Relaxed structures from a DFT study of interstitial C at the asymmetric 64° grain boundary (8 -9 1 12)/(3 2 -5 -18) in hcp Ru

They can include metastable forms and reference structures, such as a clean host or a free molecule. Learned potentials proposed many of the starting structures, and made any amorphous part.

The boundary with its guest (C2Ru286), relaxed in r2SCAN:
288
Lattice="10.6408 0 0.0017 1.3638 11.6981 -0.0097 -0.083 -5.578 31.6674" pbc="T T T"
Ru 10.721 4.663 0.044
Ru 2.487 3.447 0.219
Ru 3.676 5.823 0.167
Ru 6.106 4.587 0.381
Ru 4.896 2.227 0.46
Ru 8.492 3.371 0.633
Ru 7.291 1.018 0.708
Ru 10.874 2.143 0.832
Ru 11.052 11.497 0.897
Ru 2.67 0.933 1.059
Ru 2.844 10.299 1.143
Ru 5.23 9.068 1.343
Ru 6.422 11.421 1.27
Ru 8.838 10.203 1.484
Ru 7.621 7.855 1.587
Ru 11.238 9.015 1.684
Ru 10.04 6.63 1.771
Ru 3.011 7.775 1.888
Ru 1.8 5.43 1.982
Ru 4.222 4.191 2.085
Ru 5.4 6.552 2.149
Ru 7.791 5.33 2.346
Ru 6.605 2.967 2.446
Ru 10.214 4.102 2.571
Ru 9.022 1.738 2.674
Ru 1.959 2.911 2.713
Ru 0.759 0.536 2.828
Ru 4.432 1.649 3.023
Ru 4.563 11.006 3.105
Ru 6.775 0.479 3.324
Ru 6.951 9.814 3.322
Ru 10.545 10.887 3.446
Ru 9.341 8.58 3.505
Ru 1.141 7.434 3.636
Ru 2.331 9.733 3.761
Ru 4.706 8.511 3.877
Ru 3.503 6.212 3.974
Ru 7.134 7.253 4.135
Ru 5.966 4.926 4.178
Ru 8.319 3.725 4.345
Ru 9.515 6.141 4.258
Ru 3.697 3.74 4.475
Ru 1.323 4.873 4.525
Ru 2.482 1.242 4.686
Ru 10.728 2.551 4.698
Ru 6.1 2.412 5.043
Ru 4.851 0.115 5.236
Ru 8.546 1.067 5.165
Ru 8.659 10.49 5.315
Ru 0.241 0.041 5.366
C 1.946 3.132 5.453
Ru 11.04 9.398 5.591
Ru 6.383 9.203 5.723
Ru 4.007 10.409 5.715
Ru 2.917 8.069 5.819
Ru 5.213 6.873 5.86
Ru 11.292 6.937 6.027
Ru 8.943 7.96 6.059
Ru 9.962 4.639 6.196
Ru 7.326 5.214 6.376
Ru 3.859 2.597 6.563
Ru 3.09 5.396 6.596
Ru 8.363 2.805 6.808
Ru 2.105 0.751 7.123
Ru 6.736 0.522 7.161
Ru 1.373 3.301 7.332
Ru 0.459 -1.317 7.553
Ru 7.015 7.528 7.572
Ru 6.065 3.107 7.655
Ru 10.375 1.223 7.885
Ru 6.403 10.275 7.883
Ru 5.365 5.631 8.131
Ru 0.817 5.763 8.057
Ru 4.492 8.245 8.079
Ru 10.66 8.469 8.134
Ru 4.432 0.993 8.354
Ru 8.672 -0.735 8.533
Ru 9.742 3.891 8.598
Ru 3.608 3.698 8.787
Ru 9.025 6.409 8.777
Ru 2.668 -0.994 8.893
Ru 7.923 1.896 9.121
Ru 3.049 6.253 9.144
Ru 8.333 9.029 9.229
Ru 1.903 1.687 9.425
Ru 7.288 4.482 9.49
Ru 2.311 8.762 9.56
Ru 6.292 -0.107 9.709
Ru 0.205 -0.326 9.962
Ru 1.298 4.171 9.954
Ru 6.548 7.036 9.992
Ru 5.537 2.494 10.172
Ru 11.189 6.846 10.27
Ru 5.889 9.586 10.354
Ru 10.183 2.208 10.484
Ru 4.852 5.067 10.621
Ru 10.529 9.391 10.612
Ru 3.821 0.482 10.806
Ru 9.473 4.85 10.911
Ru 4.19 7.656 10.996
Ru 8.475 0.237 11.067
Ru 3.164 3.055 11.287
Ru 8.797 7.401 11.269
Ru 2.111 -1.491 11.41
Ru 7.762 2.851 11.539
Ru 6.745 -1.735 11.716
Ru 2.459 5.669 11.691
Ru 1.427 1.069 11.914
Ru 7.086 5.41 11.969
Ru 1.76 8.242 12.091
Ru 6.057 0.851 12.168
Ru 0.717 3.655 12.371
Ru 6.388 8.002 12.404
Ru 10.355 -0.902 12.528
Ru 5.377 3.434 12.632
Ru 4.343 -1.137 12.809
Ru 10.679 6.251 12.767
Ru 9.652 1.671 12.979
Ru 4.677 6.026 13.061
Ru 10.001 8.817 13.172
Ru 3.658 1.437 13.281
Ru 8.969 4.257 13.426
Ru 3.994 8.583 13.481
Ru 7.939 -0.311 13.606
Ru 2.968 4.032 13.721
Ru 8.283 6.841 13.846
Ru 1.939 -0.543 13.915
Ru 7.256 2.265 14.066
Ru 2.275 6.614 14.138
Ru 6.23 -2.288 14.267
Ru 1.253 2.035 14.366
Ru 6.563 4.858 14.504
Ru 0.217 -2.516 14.558
Ru 5.544 0.279 14.704
Ru 11.202 4.629 14.796
Ru 5.875 7.431 14.93
Ru 10.171 0.047 14.993
Ru 4.851 2.865 15.152
Ru 10.508 7.205 15.217
Ru 3.827 -1.697 15.361
Ru 9.485 2.635 15.433
Ru 8.457 -1.933 15.647
Ru 4.16 5.448 15.593
Ru 3.131 0.872 15.793
Ru 8.795 5.221 15.87
Ru 3.469 8.027 16.016
Ru 7.766 0.646 16.07
Ru 2.441 3.459 16.23
Ru 8.1 7.79 16.302
Ru 1.419 -1.112 16.445
Ru 7.075 3.228 16.511
Ru 6.051 -1.337 16.732
Ru 1.756 6.047 16.67
Ru 0.724 1.465 16.866
Ru 6.383 5.815 16.959
Ru 11.71 8.61 17.105
Ru 5.364 1.235 17.159
Ru 10.673 4.058 17.297
Ru 5.697 8.381 17.395
Ru 9.651 -0.521 17.525
Ru 4.671 3.828 17.597
Ru 9.988 6.637 17.748
Ru 3.643 -0.747 17.817
Ru 8.958 2.061 17.942
Ru 3.988 6.405 18.057
Ru 7.933 -2.49 18.182
Ru 2.957 1.836 18.237
Ru 8.268 4.657 18.382
Ru 1.926 -2.724 18.49
Ru 7.25 0.067 18.602
Ru 2.275 4.422 18.683
Ru 1.248 -0.158 18.896
Ru 7.584 7.23 18.853
Ru 6.55 2.659 19.03
Ru 1.571 6.996 19.135
Ru 5.539 -1.909 19.258
Ru 11.209 2.438 19.291
Ru 5.869 5.243 19.495
Ru 10.166 -2.148 19.572
Ru 4.841 0.683 19.694
Ru 10.5 5.024 19.748
Ru 5.181 7.828 19.947
Ru 9.468 0.425 19.972
Ru 4.165 3.243 20.124
Ru 9.816 7.584 20.253
Ru 3.13 -1.308 20.394
Ru 8.762 3.039 20.376
Ru 3.451 5.856 20.596
Ru 7.737 -1.562 20.667
Ru 2.454 1.243 20.752
Ru 8.105 5.612 20.857
Ru 7.074 1.026 21.042
Ru 1.397 -3.297 21.051
Ru 1.744 3.885 21.178
Ru 6.037 -3.493 21.309
Ru 0.737 -0.752 21.392
Ru 6.389 3.6 21.491
Ru 5.378 -0.942 21.671
Ru 10.629 1.922 21.709
Ru 11.722 6.42 21.701
Ru 5.635 6.2 21.953
Ru 9.615 -2.669 22.103
Ru 4.638 1.611 22.173
Ru 10.023 4.406 22.237
Ru 3.594 -2.935 22.433
Ru 8.877 -0.16 22.519
Ru 4.003 4.197 22.541
Ru 9.259 7.087 22.77
Ru 2.902 -0.316 22.885
Ru 8.319 2.395 22.875
Ru 2.185 2.202 23.064
Ru 3.255 6.828 23.129
Ru 7.495 5.1 23.309
Ru 1.266 -2.376 23.529
Ru 6.562 0.463 23.532
Ru 7.434 -2.152 23.583
Ru 0.469 0.331 23.604
Ru 5.523 -4.182 23.779
Ru 1.552 4.87 23.777
Ru 5.861 2.986 24.007
Ru 4.912 -1.434 24.091
Ru 11.468 7.411 24.11
Ru 10.553 2.793 24.331
Ru 9.822 5.342 24.54
Ru 5.19 5.571 24.501
Ru 3.564 3.288 24.855
Ru 8.837 0.697 25.066
Ru 8.068 3.497 25.099
Ru 4.601 0.879 25.287
Ru 1.964 1.455 25.467
Ru 2.984 -1.867 25.603
Ru 0.635 -0.843 25.635
Ru 9.01 -1.975 25.843
Ru 6.713 -0.779 25.802
Ru 7.92 -4.316 25.948
Ru 5.544 -3.11 25.94
Ru 0.887 -3.304 26.071
C 9.976 2.988 26.207
Ru 3.267 -4.397 26.348
Ru 11.685 6.052 26.297
Ru 7.076 5.978 26.427
Ru 3.381 5.026 26.497
Ru 5.827 3.682 26.62
Ru 1.198 3.543 26.965
Ru 9.444 4.852 26.977
Ru 10.604 1.221 27.138
Ru 8.229 2.353 27.188
Ru 3.608 2.368 27.318
Ru 2.411 -0.048 27.405
Ru 4.793 -1.16 27.528
Ru 5.96 1.167 27.485
Ru 8.423 -0.119 27.688
Ru 7.22 -2.418 27.785
Ru 9.596 -3.64 27.902
Ru 10.785 -1.341 28.027
Ru 1.382 -4.794 28.217
Ru 2.586 -2.487 28.158
Ru 4.976 -3.721 28.341
Ru 5.151 5.615 28.339
Ru 7.364 -4.913 28.558
Ru 7.494 4.444 28.64
Ru 11.168 5.557 28.834
Ru 9.968 3.182 28.95
Ru 2.905 4.356 28.989
Ru 1.713 1.991 29.092
Ru 5.322 3.126 29.217
Ru 4.136 0.763 29.316
Ru 6.527 -0.459 29.513
Ru 7.704 1.903 29.578
Ru 10.126 0.663 29.68
Ru 8.916 -1.681 29.775
Ru 1.887 -0.537 29.892
Ru 0.688 -2.921 29.979
Ru 4.305 -1.762 30.075
Ru 3.088 -4.11 30.179
Ru 6.696 -2.974 30.32
Ru 5.504 -5.328 30.393
Ru 9.082 -4.205 30.52
Ru 9.257 5.161 30.604
Ru 0.874 -5.404 30.766
Ru 1.052 3.95 30.83
Ru 3.435 2.723 31.03
Ru 4.635 5.075 30.955
Ru 7.03 3.866 31.203
Ru 5.821 1.507 31.282
Ru 9.439 2.646 31.444
Ru 8.251 0.27 31.495
Ru 1.206 1.43 31.619
